Relaxed crystal structures

Ta5AlGe2 (I4/mcm), relaxed in r2SCAN:
{"group": "I4/mcm", "cell": {"a": 6.665, "c": 12.024}, "sites": [["Ta", "4c", 0, 0, 0], ["Ta", "16l", 0.1626, 0.6626, 0.1526], ["Al", "4a", 0, 0, 0.25], ["Ge", "8h", 0.3653, 0.8653, 0]]}

HfTa4AlGe2 (I4/mcm), relaxed in r2SCAN:
{"group": "I4/mcm", "cell": {"a": 6.762, "c": 11.992}, "sites": [["Hf", "4c", 0, 0, 0], ["Ta", "16l", 0.1613, 0.6613, 0.1544], ["Al", "4a", 0, 0, 0.25], ["Ge", "8h", 0.3655, 0.8655, 0]]}

TiTa4AlGe2 (I4/mcm), relaxed in r2SCAN:
{"group": "I4/mcm", "cell": {"a": 6.632, "c": 12.014}, "sites": [["Ti", "4c", 0, 0, 0], ["Ta", "16l", 0.1624, 0.6624, 0.1532], ["Al", "4a", 0, 0, 0.25], ["Ge", "8h", 0.3625, 0.8625, 0]]}

Pd5SnGe2 (I4/mcm), relaxed in r2SCAN:
{"group": "I4/mcm", "cell": {"a": 6.787, "c": 10.965}, "sites": [["Pd", "4c", 0, 0, 0], ["Pd", "16l", 0.1524, 0.6524, 0.1505], ["Sn", "4a", 0, 0, 0.25], ["Ge", "8h", 0.3561, 0.8561, 0]]}

Pd5SnGe2 (I4/mcm), relaxed in PBEsol:
{"group": "I4/mcm", "cell": {"a": 6.774, "c": 10.775}, "sites": [["Pd", "4c", 0, 0, 0], ["Pd", "16l", 0.1511, 0.6511, 0.151], ["Sn", "4a", 0, 0, 0.25], ["Ge", "8h", 0.3547, 0.8547, 0]]}

TiTa4Ge3 (I4/mcm), relaxed in r2SCAN:
{"group": "I4/mcm", "cell": {"a": 6.575, "c": 12.048}, "sites": [["Ti", "4c", 0, 0, 0], ["Ta", "16l", 0.1611, 0.6611, 0.1533], ["Ge", "4a", 0, 0, 0.25], ["Ge", "8h", 0.3621, 0.8621, 0]]}

Ta5ZnGe2 (I4/mcm), relaxed in r2SCAN:
{"group": "I4/mcm", "cell": {"a": 6.661, "c": 11.921}, "sites": [["Ta", "4c", 0, 0, 0], ["Ta", "16l", 0.162, 0.662, 0.1547], ["Zn", "4a", 0, 0, 0.25], ["Ge", "8h", 0.3644, 0.8644, 0]]}

W5Ge3 (I4/mcm), relaxed in PBEsol:
{"group": "I4/mcm", "cell": {"a": 6.31, "c": 12.188}, "sites": [["W", "4c", 0, 0, 0], ["W", "16l", 0.165, 0.665, 0.1594], ["Ge", "4a", 0, 0, 0.25], ["Ge", "8h", 0.3621, 0.8621, 0]]}

Ca5Ge3 (I4/mcm), relaxed in PBEsol:
{"group": "I4/mcm", "cell": {"a": 7.621, "c": 14.635}, "sites": [["Ca", "4c", 0, 0, 0], ["Ca", "16l", 0.1778, 0.6778, 0.1407], ["Ge", "4a", 0, 0, 0.25], ["Ge", "8h", 0.3819, 0.8819, 0]]}

Ta5CuGe2 (I4/mcm), relaxed in r2SCAN:
{"group": "I4/mcm", "cell": {"a": 6.663, "c": 11.77}, "sites": [["Ta", "4c", 0, 0, 0], ["Ta", "16l", 0.1616, 0.6616, 0.157], ["Cu", "4a", 0, 0, 0.25], ["Ge", "8h", 0.3641, 0.8641, 0]]}
